Relaxed point defects in PLa2Te2K (P-3m1)

Each is one defect in a periodic cell, named by the atoms that it adds and removes. Nearby atoms may have rearranged, and its site needn't be the most stable one. Unless it was free, the lattice is the bulk crystal's, which may come from another functional.

One P vacancy (K9La18P8Te18, charge +3), loosely relaxed in r2SCAN+rVV10:
53
Lattice="-13.4914 0 0 -6.7457 -11.6839 0 -6.7457 3.8946 11.7268" pbc="T T T"
P -17.988 -7.794 0
P -8.993 -7.794 0.001
P -6.744 -3.897 0.017
P -2.249 -3.894 0
P -4.499 0 0
La -15.72 -9.08 1.722
La -11.264 -9.078 1.721
La -13.49 -5.218 1.718
La -8.993 -5.2 1.675
La -4.49 -5.201 1.673
La -6.742 -1.304 1.679
La -6.749 -8.837 1.77
La -11.003 -1.432 1.77
La -2.474 -1.425 1.766
Te -18.072 -10.434 3.405
Te -8.919 -10.428 3.413
Te -13.49 -2.491 3.395
Te -13.493 -10.403 3.566
Te -15.748 -6.484 3.565
Te -11.232 -6.482 3.564
Te -6.741 -6.433 3.621
Te -8.946 -2.633 3.632
Te -4.538 -2.633 3.624
K -13.492 0.002 5.85
K -17.944 -7.858 5.861
K -9.031 -7.854 5.863
K -13.488 -7.794 5.876
K -15.65 -3.898 5.861
K -11.33 -3.894 5.864
K -6.744 -3.897 5.862
K -17.949 0.06 5.862
K -9.037 0.066 5.863
Te -22.441 -5.16 8.101
Te -18.034 -5.159 8.091
Te -20.238 -1.362 8.105
Te -15.748 -1.31 8.16
Te -11.232 -1.308 8.16
Te -13.488 2.611 8.158
Te -13.489 -5.301 8.331
Te -18.062 2.633 8.312
Te -8.911 2.642 8.321
La -20.235 -6.489 10.046
La -24.506 -6.37 9.959
La -15.976 -6.358 9.955
La -13.489 -2.575 10.006
La -20.236 1.043 9.956
La -15.716 1.286 10.003
La -11.263 1.287 10.005
La -22.491 -2.592 10.052
La -17.985 -2.595 10.051
P -20.238 -3.896 11.707
P -17.986 0.002 11.724
P -15.734 3.893 11.725

One Te vacancy (K9La18P9Te17, charge +2), loosely relaxed in r2SCAN+rVV10:
53
Lattice="-13.4914 0 0 -6.7457 -11.6839 0 -6.7457 3.8946 11.7268" pbc="T T T"
P -20.206 -11.67 0.034
P -15.762 -11.673 0.028
P -11.242 -11.679 0.001
P -17.989 -7.828 0.037
P -13.49 -7.802 0.019
P -8.993 -7.797 0.02
P -15.729 -3.902 0.002
P -11.239 -3.897 0.016
P -6.751 -3.902 0.001
La -15.624 -9.027 1.536
La -6.865 -9.023 1.534
La -11.24 -1.436 1.536
La -11.242 -9.112 1.718
La -13.507 -5.19 1.72
La -8.974 -5.186 1.718
La -4.496 -5.204 1.686
La -6.749 -1.303 1.688
La -2.24 -1.3 1.686
Te -15.762 -6.58 3.541
Te -6.718 -6.577 3.547
Te -11.24 -6.492 3.539
Te -4.495 -2.597 3.545
Te -13.427 -2.538 3.542
Te -9.054 -2.532 3.548
Te -13.581 -10.374 3.55
Te -8.909 -10.373 3.55
K -15.725 -3.905 5.838
K -6.758 -3.904 5.838
K -4.498 0.011 5.839
K -13.469 -7.782 5.87
K -9.014 -7.781 5.871
K -17.987 -7.705 5.934
K -11.241 -3.925 5.873
K -8.92 -0.051 5.936
K -13.562 -0.047 5.933
Te -22.473 -5.188 8.182
Te -17.988 -5.163 8.183
Te -13.5 -5.192 8.184
Te -20.208 -1.322 8.191
Te -15.766 -1.321 8.188
Te -11.241 -1.291 8.156
Te -17.988 2.576 8.182
Te -13.479 2.583 8.153
Te -9.001 2.584 8.153
La -24.734 -6.493 10.015
La -20.22 -6.506 10.003
La -15.761 -6.504 10.002
La -22.492 -2.572 10.008
La -13.486 -2.571 10.003
La -20.257 1.293 10.007
La -15.72 1.295 10.007
La -17.991 -2.593 10.062
La -11.241 1.301 10.052

One K vacancy (K8La18P9Te18, charge -1), relaxed in r2SCAN+rVV10:
53
Lattice="-13.4914 0 0 -6.7457 -11.6839 0 -6.7457 3.8946 11.7268" pbc="T T T"
P -6.742 -3.895 0.02
La -15.747 -9.1 1.698
La -11.23 -9.1 1.699
La -6.741 -9.109 1.689
La -13.488 -5.189 1.698
La -8.995 -5.198 1.681
La -4.487 -5.2 1.682
La -11.246 -1.3 1.685
La -6.744 -1.299 1.68
La -2.236 -1.3 1.688
Te -18.016 -10.409 3.526
Te -8.962 -10.405 3.527
Te -6.743 -6.492 3.542
Te -13.486 -2.561 3.525
Te -8.99 -2.596 3.544
Te -4.499 -2.596 3.543
Te -13.492 -10.399 3.569
Te -15.748 -6.489 3.569
Te -11.232 -6.486 3.57
K -22.441 -7.868 5.859
K -18.029 -7.869 5.859
K -13.49 -7.791 5.863
K -6.744 -3.898 5.854
K -15.696 -3.819 5.857
K -11.284 -3.819 5.859
K -17.903 -0.002 5.859
K -9.078 -0.001 5.859
Te -22.493 -5.202 8.149
Te -17.977 -5.201 8.148
Te -20.235 -1.289 8.148
Te -13.49 -5.198 8.175
Te -15.709 -1.28 8.19
Te -11.27 -1.281 8.191
Te -17.989 2.596 8.175
Te -13.491 2.557 8.19
Te -8.991 2.595 8.174
La -24.729 -6.486 10.04
La -20.235 -6.502 10.019
La -15.745 -6.486 10.04
La -22.494 -2.59 10.02
La -17.976 -2.589 10.019
La -13.491 -2.581 10.03
La -20.237 1.296 10.038
La -15.731 1.296 10.031
La -11.25 1.296 10.029
P -22.479 -7.785 11.722
P -17.991 -7.787 11.722
P -13.489 -7.792 11.697
P -24.726 -3.896 11.724
P -20.234 -3.897 11.722
P -15.743 -3.896 11.724
P -22.48 -0.007 11.723
P -17.991 -0.008 11.722

One La vacancy (K9La17P9Te18, charge -3), relaxed in r2SCAN+rVV10:
53
Lattice="-13.4914 0 0 -6.7457 -11.6839 0 -6.7457 3.8946 11.7268" pbc="T T T"
P -6.747 -3.882 0.013
P -8.982 -0.005 0.016
P -4.511 -0.005 0.015
La -13.489 -5.199 1.637
La -15.81 -9.08 1.707
La -11.17 -9.077 1.706
La -8.968 -5.27 1.709
La -4.515 -5.271 1.706
La -6.743 -1.309 1.713
La -11.29 -1.246 1.707
La -2.195 -1.248 1.707
Te -17.99 -10.385 3.507
Te -13.491 -10.366 3.54
Te -8.994 -10.385 3.507
Te -6.744 -6.482 3.513
Te -9.01 -2.605 3.544
Te -4.482 -2.603 3.543
Te -15.709 -6.474 3.586
Te -11.276 -6.471 3.586
Te -13.49 -2.632 3.586
K -22.436 -7.819 5.798
K -18.037 -7.822 5.796
K -20.236 -3.949 5.839
K -17.94 0.028 5.837
K -9.042 0.029 5.838
K -13.49 0.061 5.793
K -13.491 -7.802 5.901
K -15.751 -3.889 5.898
K -11.232 -3.889 5.902
Te -20.237 -1.299 8.064
Te -22.503 -5.257 8.182
Te -17.968 -5.256 8.18
Te -13.495 -5.193 8.227
Te -15.676 -1.286 8.179
Te -11.306 -1.285 8.18
Te -17.947 2.643 8.181
Te -13.491 2.596 8.2
Te -9.033 2.642 8.18
La -22.492 -2.598 10.006
La -17.985 -2.596 10.006
La -20.237 1.303 10.011
La -20.235 -6.477 10.065
La -15.751 1.294 10.066
La -11.232 1.297 10.068
La -24.784 -6.46 10.187
La -15.69 -6.462 10.19
La -13.489 -2.65 10.188
P -24.577 -3.802 11.628
P -15.897 -3.799 11.626
P -20.237 3.711 11.626
P -20.239 -3.886 11.713
P -17.995 -0.003 11.715
P -8.988 -0.004 11.714

One La vacancy (K9La17P9Te18, charge -2, atomic moments summing to 0.6 μB), relaxed in r2SCAN+rVV10:
53
Lattice="-13.4914 0 0 -6.7457 -11.6839 0 -6.7457 3.8946 11.7268" pbc="T T T"
P -6.747 -3.878 0.021
P -8.981 -0.007 0.02
P -4.511 -0.005 0.02
La -13.492 -5.198 1.636
La -15.769 -9.05 1.659
La -11.196 -9.064 1.682
La -8.973 -5.253 1.713
La -4.51 -5.251 1.714
La -11.294 -1.306 1.654
La -6.743 -1.305 1.706
La -2.198 -1.292 1.676
Te -18.049 -10.354 3.478
Te -8.952 -10.367 3.487
Te -6.747 -6.482 3.517
Te -13.505 -10.364 3.568
Te -15.712 -6.483 3.581
Te -11.274 -6.476 3.579
Te -13.488 -2.625 3.579
Te -9.025 -2.571 3.561
Te -4.478 -2.584 3.555
K -22.443 -7.802 5.812
K -18.034 -7.792 5.819
K -20.229 -3.949 5.848
K -13.499 0.027 5.831
K -13.49 -7.785 5.911
K -15.743 -3.896 5.901
K -11.24 -3.898 5.907
K -17.924 0.028 5.858
K -9.059 0.034 5.871
Te -20.235 -1.306 8.068
Te -22.502 -5.25 8.187
Te -17.96 -5.25 8.192
Te -13.493 -5.189 8.244
Te -15.679 -1.3 8.195
Te -11.305 -1.296 8.194
Te -17.945 2.634 8.177
Te -13.492 2.593 8.19
Te -9.031 2.642 8.182
La -20.233 -6.486 10.049
La -22.485 -2.592 9.994
La -17.989 -2.594 9.996
La -20.236 1.292 9.992
La -15.74 1.294 10.054
La -11.239 1.297 10.058
La -24.777 -6.472 10.168
La -15.689 -6.472 10.185
La -13.486 -2.651 10.201
P -24.563 -3.81 11.641
P -15.908 -3.802 11.641
P -20.232 3.698 11.63
P -20.235 -3.888 11.706
P -17.989 -0.009 11.707
P -8.995 -0.007 11.712

One interstitial P atom (K9La18P10Te18, charge +1), loosely relaxed in r2SCAN+rVV10:
55
Lattice="-13.4914 0 0 -6.7457 -11.6839 0 -6.7457 3.8946 11.7268" pbc="T T T"
P -15.711 -3.853 0.006
P -4.445 -0.003 0.003
P -13.556 0.037 0.144
P -18.504 -10.846 1.04
La -15.791 -9.113 1.568
La -11.297 -9.095 1.684
La -6.898 -8.806 1.653
La -13.528 -5.267 1.694
La -8.97 -5.215 1.684
La -4.488 -5.154 1.675
La -6.72 -1.294 1.683
La -11.081 -1.709 1.794
La -2.291 -1.319 1.766
Te -18.125 -10.478 3.512
Te -13.574 -10.347 3.525
Te -8.987 -10.332 3.53
Te -15.771 -6.574 3.526
Te -11.236 -6.488 3.539
Te -6.717 -6.402 3.623
Te -13.502 -2.665 3.569
Te -4.482 -2.566 3.604
Te -8.845 -2.673 3.67
K -4.516 0.086 5.85
K -17.965 -7.774 5.881
K -13.472 -7.773 5.865
K -8.995 -7.771 5.871
K -20.141 -3.869 5.929
K -15.726 -3.94 5.862
K -11.23 -3.912 5.88
K -13.596 -0.06 5.87
K -8.951 0.009 5.875
Te -15.783 -1.3 8.147
Te -11.232 -1.237 8.1
Te -13.45 2.577 8.113
Te -22.427 -5.155 8.152
Te -17.966 -5.206 8.167
Te -13.476 -5.195 8.2
Te -20.22 -1.254 8.163
Te -17.988 2.649 8.234
Te -8.93 2.628 8.231
La -20.218 -6.524 10.024
La -24.645 -6.382 10.003
La -15.782 -6.42 10.032
La -18.014 -2.602 10.016
La -22.51 -2.532 10.009
La -13.464 -2.52 9.974
La -15.687 1.311 10.003
La -11.221 1.323 10.039
La -20.196 1.254 10.062
P -11.241 -3.678 11.644
P -20.272 -3.909 11.713
P -15.792 -3.844 11.696
P -17.97 -0.087 11.705
P -13.49 0.01 11.72
P -15.551 3.822 11.677

One interstitial P atom (K9La18P10Te18, charge +3), loosely relaxed in r2SCAN+rVV10:
55
Lattice="-13.4914 0 0 -6.7457 -11.6839 0 -6.7457 3.8946 11.7268" pbc="T T T"
P -9.11 -7.728 0.021
P -6.711 -3.966 0.007
P -15.707 -3.919 0.013
P -4.426 -0.004 -0.001
P -6.677 -11.338 0.147
P -18.237 -8.098 0.148
P -18.469 -10.152 0.873
La -15.586 -9.206 1.609
La -11.066 -1.36 1.599
La -11.351 -9.109 1.707
La -13.48 -5.201 1.729
La -4.51 -5.172 1.745
La -9.036 -5.1 1.71
La -6.688 -1.335 1.653
La -2.273 -1.303 1.739
La -7.284 -8.787 1.971
Te -18.142 -10.296 3.441
Te -15.742 -6.598 3.462
Te -11.218 -6.513 3.55
Te -4.439 -2.627 3.545
Te -13.398 -2.538 3.455
Te -13.541 -10.458 3.596
Te -8.964 -2.524 3.581
Te -6.76 -6.307 3.688
Te -2.416 1.208 3.69
K -13.478 -7.812 5.846
K -15.626 -3.955 5.791
K -11.223 -3.901 5.839
K -22.486 -7.798 5.903
K -17.932 -7.703 5.896
K -6.689 -3.763 5.883
K -18.067 -0.115 5.89
K -13.524 -0.095 5.886
K -9.054 0.021 5.932
Te -22.367 -5.135 8.113
Te -17.938 -5.126 8.136
Te -15.762 -1.372 8.139
Te -17.98 2.462 8.131
Te -13.399 2.537 8.093
Te -13.435 -5.233 8.185
Te -20.283 -1.262 8.212
Te -11.246 -1.401 8.274
Te -8.925 2.63 8.266
La -24.538 -6.59 9.762
La -20.141 -6.551 9.959
La -15.785 -6.393 10.01
La -22.4 -2.593 10.041
La -18.007 -2.581 10.042
La -13.602 -2.613 10.019
La -15.639 1.253 9.965
La -11.201 1.269 10.044
La -20.198 1.251 10.05
P -15.526 3.785 11.611
P -20.246 -3.928 11.711
P -17.963 0.022 11.709

One interstitial P atom (K9La18P10Te18, charge -1), loosely relaxed in r2SCAN+rVV10:
55
Lattice="-13.4914 0 0 -6.7457 -11.6839 0 -6.7457 3.8946 11.7268" pbc="T T T"
P -18.001 -7.818 0.003
P -13.525 -7.775 0.007
P -11.168 -3.944 0.074
P -8.916 -0.044 0.077
P -12.786 -0.407 0.604
La -6.727 -9.22 1.605
La -11.24 -9.091 1.625
La -2.139 -1.249 1.6
La -15.741 -9.118 1.719
La -8.955 -5.285 1.668
La -13.474 -5.181 1.709
La -4.49 -5.2 1.681
La -6.647 -1.292 1.672
La -10.917 -1.496 2.042
Te -8.986 -10.389 3.523
Te -6.714 -6.585 3.507
Te -4.393 -2.578 3.509
Te -13.454 -10.384 3.555
Te -15.737 -6.494 3.551
Te -11.227 -6.514 3.553
Te -13.488 -2.658 3.644
Te -17.93 -10.375 3.652
Te -8.72 -2.747 3.686
K -18.023 -7.777 5.852
K -13.491 -7.787 5.862
K -8.995 -7.785 5.864
K -15.763 -3.885 5.859
K -11.223 -3.905 5.87
K -6.746 -3.895 5.864
K -17.99 -0.005 5.865
K -13.494 -0.002 5.867
K -8.963 -0.012 5.876
Te -18.264 -5.042 8.042
Te -13.498 -5.131 8.085
Te -9.057 2.585 8.077
Te -22.592 -5.21 8.221
Te -15.758 -1.275 8.175
Te -11.248 -1.296 8.177
Te -20.269 -1.203 8.22
Te -17.999 2.6 8.206
Te -13.532 2.593 8.174
La -16.069 -6.293 9.687
La -22.492 -2.583 10.044
La -13.512 -2.609 10.02
La -11.245 1.329 10.011
La -24.846 -6.541 10.128
La -20.335 -6.5 10.056
La -18.029 -2.506 10.061
La -15.747 1.303 10.103
La -20.257 1.432 10.123
P -14.2 -7.382 11.125
P -18.067 -7.745 11.653
P -15.816 -3.846 11.655
P -13.463 -0.015 11.72
P -8.982 0.031 11.724

One interstitial P atom (K9La18P10Te18, charge +2, atomic moments summing to 0.6 μB), loosely relaxed in r2SCAN+rVV10:
55
Lattice="-13.4914 0 0 -6.7457 -11.6839 0 -6.7457 3.8946 11.7268" pbc="T T T"
P -6.692 -11.441 0.028
P -9.084 -7.744 0.037
P -6.717 -3.965 0.004
P -15.72 -3.918 0.006
P -18.169 -8.038 0.055
P -18.54 -10.112 0.836
La -15.65 -9.214 1.63
La -11.096 -1.289 1.63
La -11.334 -9.103 1.707
La -13.484 -5.195 1.709
La -4.515 -5.194 1.729
La -9.038 -5.119 1.712
La -6.69 -1.335 1.653
La -2.254 -1.293 1.72
La -7.196 -8.836 2.004
Te -15.74 -6.58 3.473
Te -4.432 -2.632 3.528
Te -13.411 -2.546 3.47
Te -13.531 -10.457 3.583
Te -18.059 -10.315 3.594
Te -11.234 -6.504 3.556
Te -8.966 -2.532 3.57
Te -6.766 -6.297 3.689
Te -2.423 1.206 3.691
K -13.487 -7.821 5.845
K -15.639 -3.948 5.797
K -11.223 -3.892 5.839
K -22.484 -7.798 5.894
K -17.948 -7.708 5.898
K -20.171 -3.757 5.884
K -18.066 -0.128 5.891
K -13.518 -0.074 5.889
K -9.04 0.012 5.934
Te -22.364 -5.139 8.1
Te -17.941 -5.127 8.149
Te -17.975 2.458 8.116
Te -13.417 2.549 8.112
Te -13.439 -5.232 8.167
Te -15.754 -1.371 8.152
Te -20.275 -1.271 8.224
Te -8.946 2.624 8.243
Te -11.25 -1.382 8.257
La -24.542 -6.591 9.763
La -20.152 -6.541 9.976
La -15.766 -6.41 10.014
La -22.421 -2.604 10.043
La -13.577 -2.629 10.028
La -15.652 1.256 9.98
La -11.212 1.275 10.042
La -18.001 -2.58 10.061
La -20.203 1.273 10.054
P -15.537 3.788 11.62
P -20.252 -3.932 11.72
P -17.961 0.039 11.722
P -11.176 3.892 11.723

One interstitial Te atom (K9La18P9Te19, charge -2), loosely relaxed in r2SCAN+rVV10:
55
Lattice="-13.4914 0 0 -6.7457 -11.6839 0 -6.7457 3.8946 11.7268" pbc="T T T"
P -8.993 -0.038 0.025
La -11.222 -9.083 1.614
La -6.761 -9.08 1.61
La -13.462 -5.176 1.572
La -8.994 -5.151 1.576
La -4.533 -5.18 1.569
La -2.244 -1.313 1.638
La -15.733 -9.123 1.668
La -11.263 -1.307 1.68
La -6.722 -1.307 1.675
Te -15.753 -6.415 3.264
Te -11.16 -6.428 3.42
Te -6.837 -6.427 3.418
Te -18.068 -10.391 3.512
Te -13.406 -10.406 3.513
Te -8.993 -10.388 3.544
Te -8.993 -2.58 3.545
Te -4.473 -2.644 3.542
Te -13.515 -2.643 3.55
K -18.792 -7.793 5.842
Te -15.734 -7.826 5.827
K -12.676 -7.845 5.834
K -8.99 -7.801 5.843
K -11.226 -3.87 5.836
K -6.764 -3.861 5.835
K -8.993 0.177 5.822
K -15.741 -4.134 5.862
K -17.956 -0.081 5.858
K -13.519 -0.073 5.855
Te -22.484 -5.229 8.149
Te -15.737 -1.376 8.141
Te -20.259 -1.294 8.148
Te -11.221 -1.294 8.138
Te -18.064 -5.227 8.175
Te -13.417 -5.245 8.171
Te -17.889 2.491 8.268
Te -13.576 2.492 8.26
Te -8.98 2.48 8.411
La -15.741 -6.499 10.031
La -18.009 -2.636 10.008
La -13.467 -2.642 10.004
La -24.718 -6.542 10.079
La -20.256 -6.541 10.075
La -22.492 -2.624 10.051
La -20.198 1.241 10.127
La -15.734 1.201 10.118
La -11.272 1.241 10.118
P -20.227 -3.929 11.691
P -15.739 -3.903 11.669
P -11.249 -3.929 11.69
P -17.985 -0.028 11.71
P -13.49 -0.028 11.709
P -8.996 -0.018 11.71
P -20.231 3.884 11.724
P -11.248 3.886 11.718

One interstitial Te atom (K9La18P9Te19, charge -1, atomic moments summing to 0.4 μB), loosely relaxed in r2SCAN+rVV10:
55
Lattice="-13.4914 0 0 -6.7457 -11.6839 0 -6.7457 3.8946 11.7268" pbc="T T T"
P -13.496 -0.016 -0.001
P -8.993 -0.032 0.021
La -11.221 -9.09 1.619
La -6.76 -9.087 1.618
La -13.458 -5.183 1.579
La -8.995 -5.154 1.579
La -4.535 -5.182 1.569
La -15.736 -9.135 1.686
La -11.259 -1.306 1.692
La -6.723 -1.309 1.687
La -2.245 -1.315 1.665
Te -15.755 -6.415 3.278
Te -11.163 -6.428 3.414
Te -6.832 -6.423 3.413
Te -18.067 -10.383 3.508
Te -13.409 -10.398 3.512
Te -8.993 -10.384 3.545
Te -13.511 -2.646 3.544
Te -8.991 -2.579 3.54
Te -4.474 -2.644 3.539
K -18.8 -7.789 5.849
Te -15.736 -7.82 5.833
K -12.673 -7.84 5.838
K -8.993 -7.807 5.845
K -11.224 -3.87 5.836
K -6.765 -3.86 5.835
K -8.994 0.172 5.818
K -15.743 -4.124 5.865
K -17.961 -0.08 5.858
K -13.512 -0.073 5.855
Te -22.483 -5.238 8.149
Te -11.219 -1.296 8.144
Te -18.066 -5.229 8.177
Te -13.418 -5.247 8.173
Te -15.737 -1.368 8.15
Te -20.258 -1.297 8.151
Te -17.897 2.483 8.276
Te -13.569 2.487 8.271
Te -8.978 2.475 8.399
La -15.743 -6.492 10.007
La -22.489 -2.624 10.029
La -18.012 -2.634 10.001
La -13.465 -2.639 9.991
La -24.723 -6.54 10.068
La -20.252 -6.534 10.067
La -20.199 1.242 10.117
La -15.735 1.213 10.111
La -11.271 1.244 10.107
P -20.239 -3.929 11.695
P -15.736 -3.906 11.665
P -11.238 -3.93 11.687
P -17.985 -0.023 11.707
P -13.492 -0.026 11.705
P -8.992 -0.02 11.709
P -11.239 3.88 11.719

One interstitial K atom (K10La18P9Te18, charge +1), loosely relaxed in r2SCAN+rVV10:
55
Lattice="-13.4914 0 0 -6.7457 -11.6839 0 -6.7457 3.8946 11.7268" pbc="T T T"
La -15.739 -9.089 1.577
La -8.992 -5.2 1.631
La -11.223 -9.091 1.663
La -6.761 -9.088 1.66
La -13.48 -5.181 1.665
La -4.504 -5.186 1.66
La -11.249 -1.317 1.661
La -6.735 -1.314 1.661
La -2.245 -1.304 1.686
Te -18.047 -10.418 3.525
Te -13.434 -10.415 3.526
Te -8.992 -10.387 3.538
Te -11.203 -6.469 3.49
Te -6.785 -6.468 3.489
Te -15.739 -6.424 3.527
Te -13.489 -2.595 3.54
Te -8.993 -2.641 3.487
Te -4.496 -2.598 3.538
K -15.742 -9.091 5.255
K -8.992 -7.804 5.84
K -11.253 -3.889 5.841
K -6.732 -3.89 5.841
K -18.353 -7.57 5.925
K -13.125 -7.575 5.924
K -15.739 -3.864 5.865
K -8.99 -0.431 5.924
K -17.962 -0.015 5.861
K -13.516 -0.015 5.865
Te -22.484 -5.195 8.148
Te -17.977 -5.166 8.192
Te -13.503 -5.164 8.189
Te -20.202 -1.303 8.186
Te -15.739 -1.298 8.182
Te -11.273 -1.304 8.189
Te -17.966 2.569 8.182
Te -13.509 2.573 8.189
Te -8.991 2.591 8.346
La -24.741 -6.493 10.021
La -20.232 -6.491 10.026
La -22.485 -2.585 10.021
La -17.978 -2.586 10.038
La -13.501 -2.587 10.04
La -15.741 1.293 10.04
La -15.739 -6.46 10.069
La -20.206 1.29 10.069
La -11.269 1.289 10.071
P -26.974 -7.785 11.723
P -22.485 -7.78 11.715
P -17.993 -7.785 11.723
P -24.724 -3.901 11.715
P -20.243 -3.897 11.715
P -15.74 -3.896 11.715
P -22.483 -0.007 11.723
P -17.985 -0.003 11.715
P -13.492 -0.001 11.717

One interstitial La atom (K9La19P9Te18, charge +3), relaxed in r2SCAN+rVV10:
55
Lattice="-13.4914 0 0 -6.7457 -11.6839 0 -6.7457 3.8946 11.7268" pbc="T T T"
P -15.736 -11.669 0.004
P -17.974 -7.798 0.004
P -13.503 -7.801 0.004
P -8.99 -7.83 0.002
P -11.271 -3.876 -0.001
P -6.713 -3.877 0.001
La -15.744 -9.086 1.414
La -11.211 -9.082 1.642
La -6.774 -9.079 1.64
La -13.472 -5.179 1.648
La -8.993 -5.195 1.609
La -4.517 -5.177 1.643
La -6.736 -1.327 1.647
La -11.247 -1.325 1.65
La -2.247 -1.301 1.68
Te -8.992 -10.381 3.533
Te -11.2 -6.466 3.452
Te -6.789 -6.464 3.451
Te -13.481 -2.602 3.534
Te -8.993 -2.643 3.452
Te -4.501 -2.601 3.535
Te -18.003 -10.383 3.632
Te -13.478 -10.383 3.637
Te -15.741 -6.49 3.631
La -15.742 -9.098 5.127
K -8.993 -7.807 5.834
K -11.253 -3.89 5.835
K -6.73 -3.89 5.835
K -15.74 -3.821 5.891
K -17.925 -0.035 5.889
K -13.552 -0.034 5.892
K -18.524 -7.471 5.983
K -12.957 -7.479 5.985
K -8.986 -0.631 5.99
Te -22.483 -5.195 8.14
Te -8.991 2.592 8.148
Te -17.96 -5.143 8.21
Te -13.514 -5.142 8.207
Te -20.178 -1.305 8.211
Te -15.741 -1.298 8.219
Te -11.295 -1.304 8.209
Te -17.959 2.545 8.207
Te -13.515 2.549 8.21
La -24.749 -6.497 9.994
La -20.223 -6.494 10
La -22.485 -2.578 9.998
La -15.741 -6.464 10.061
La -17.973 -2.581 10.061
La -13.509 -2.579 10.054
La -20.216 1.287 10.068
La -15.74 1.289 10.058
La -11.261 1.291 10.066
P -17.992 -7.787 11.715
P -13.484 -7.787 11.713
P -8.992 -0.008 11.717

P in place of one Te atom (K9La18P10Te17, charge -1), relaxed in r2SCAN+rVV10:
54
Lattice="-13.4914 0 0 -6.7457 -11.6839 0 -6.7457 3.8946 11.7268" pbc="T T T"
P -15.744 -3.891 0.013
P -6.738 -3.891 0.012
P -4.495 -0.008 0.012
La -11.243 -9.086 1.676
La -13.481 -5.201 1.678
La -9 -5.201 1.677
La -4.493 -5.202 1.696
La -6.746 -1.303 1.697
La -2.24 -1.303 1.697
La -20.115 -9.158 1.792
La -15.851 -9.16 1.789
La -11.236 -1.166 1.792
P -17.986 -10.382 3.192
Te -13.477 -10.387 3.569
Te -9.006 -10.386 3.568
Te -15.734 -6.48 3.566
Te -11.241 -6.492 3.562
Te -6.751 -6.476 3.565
Te -13.495 -2.606 3.567
Te -8.984 -2.609 3.569
Te -4.494 -2.594 3.563
K -17.986 -7.925 5.749
K -13.372 0.066 5.748
K -9.107 0.066 5.752
K -22.484 -7.789 5.875
K -13.489 -7.789 5.875
K -20.235 -3.897 5.882
K -15.736 -3.896 5.879
K -11.24 -3.896 5.875
K -17.986 0.002 5.883
Te -17.984 -5.234 8.149
Te -22.497 -5.2 8.19
Te -13.479 -5.2 8.187
Te -20.268 -1.279 8.154
Te -15.702 -1.278 8.151
Te -11.241 -1.293 8.171
Te -17.987 2.611 8.19
Te -13.484 2.592 8.17
Te -8.997 2.592 8.17
La -17.986 -2.597 10.016
La -11.241 1.302 10.035
La -24.736 -6.487 10.09
La -20.24 -6.482 10.057
La -15.732 -6.482 10.059
La -22.483 -2.6 10.059
La -13.491 -2.602 10.06
La -20.227 1.305 10.062
La -15.746 1.305 10.06
P -20.229 -3.887 11.715
P -15.751 -3.886 11.712
P -11.241 -3.859 11.708
P -17.987 -0.01 11.715
P -15.706 3.88 11.711
P -6.777 3.88 11.709

P in place of one K atom (K8La18P10Te18, charge +2), relaxed in r2SCAN+rVV10:
54
Lattice="-13.4914 0 0 -6.7457 -11.6839 0 -6.7457 3.8946 11.7268" pbc="T T T"
P -15.762 -11.665 0.026
P -11.248 -11.663 0.029
P -17.989 -7.817 0.03
P -9.022 -7.81 0.031
P -15.729 -3.903 0.029
P -11.277 -3.902 0.024
P -6.761 -3.895 0.016
P -13.505 -0.004 0.046
P -13.506 -7.797 0.053
La -15.723 -9.062 1.635
La -11.296 -9.06 1.625
La -6.765 -9.03 1.561
La -13.509 -5.239 1.637
La -11.213 -1.331 1.57
La -2.313 -1.33 1.565
La -9 -5.189 1.701
La -4.522 -5.193 1.695
La -6.762 -1.305 1.702
Te -6.76 -6.541 3.543
Te -9.056 -2.57 3.547
Te -4.472 -2.577 3.542
Te -13.505 -10.366 3.556
Te -15.745 -6.492 3.562
Te -11.269 -6.494 3.559
Te -13.512 -2.369 3.71
Te -15.543 1.165 3.72
Te -11.454 1.181 3.711
P -13.495 -0.004 4.666
K -6.763 -3.897 5.835
K -22.477 -7.771 5.922
K -18.028 -7.764 5.926
K -13.504 -7.787 5.882
K -15.79 -3.881 5.929
K -11.229 -3.881 5.926
K -18.01 -0.034 5.922
K -8.997 -0.029 5.924
Te -22.485 -5.186 8.19
Te -18.021 -5.184 8.193
Te -13.505 -5.186 8.184
Te -20.252 -1.325 8.192
Te -15.732 -1.282 8.171
Te -11.282 -1.279 8.171
Te -17.999 2.59 8.181
Te -13.503 2.562 8.161
Te -9.01 2.593 8.183
La -24.746 -6.488 10.004
La -20.256 -6.522 10.005
La -15.762 -6.48 10.004
La -22.534 -2.573 10.002
La -17.978 -2.571 10.004
La -13.509 -2.553 10
La -20.253 1.293 10.007
La -15.73 1.291 10.008
La -11.289 1.29 10.006

P in place of one K atom (K8La18P10Te18, charge -2), loosely relaxed in r2SCAN+rVV10:
54
Lattice="-13.4914 0 0 -6.7457 -11.6839 0 -6.7457 3.8946 11.7268" pbc="T T T"
P -11.24 -11.677 0.009
P -17.98 -7.789 0.022
P -15.74 -3.891 0.041
P -11.25 -3.913 0.006
P -9.004 -0.009 0.001
P -6.758 -3.896 0.069
La -15.748 -9.064 1.634
La -11.35 -9.02 1.581
La -13.517 -5.213 1.673
La -9.024 -5.214 1.71
La -4.506 -5.19 1.723
La -11.301 -1.3 1.719
La -6.734 -1.28 1.724
La -6.796 -9.182 1.764
La -15.565 -1.193 1.86
Te -17.759 -10.463 3.566
Te -13.522 -10.388 3.59
Te -9.409 -10.281 3.595
Te -15.77 -6.503 3.579
Te -11.248 -6.5 3.58
Te -6.761 -6.513 3.576
Te -13.389 -2.801 3.599
Te -8.989 -2.611 3.558
Te -4.462 -2.579 3.574
P -13.736 0.575 3.815
K -22.44 -7.854 5.918
K -18.047 -7.911 5.872
K -13.5 -7.79 5.875
K -20.232 -3.911 5.863
K -11.231 -3.856 5.932
K -15.698 -3.837 5.897
K -9.034 -0.058 5.938
K -18.019 -0.049 5.962
Te -17.99 -5.216 8.149
Te -22.491 -5.207 8.177
Te -13.501 -5.194 8.199
Te -20.265 -1.318 8.189
Te -15.705 -1.281 8.21
Te -11.311 -1.273 8.227
Te -13.487 2.521 8.213
Te -17.998 2.586 8.198
Te -9.006 2.582 8.187
La -20.238 -6.543 10.024
La -22.549 -2.579 10.046
La -17.968 -2.592 10.024
La -24.748 -6.495 10.065
La -15.755 -6.502 10.069
La -13.511 -2.612 10.106
La -20.256 1.296 10.073
La -15.74 1.289 10.069
La -11.238 1.306 10.112
P -13.506 -7.808 11.629
P -20.268 -3.91 11.688
P -15.793 -3.892 11.725
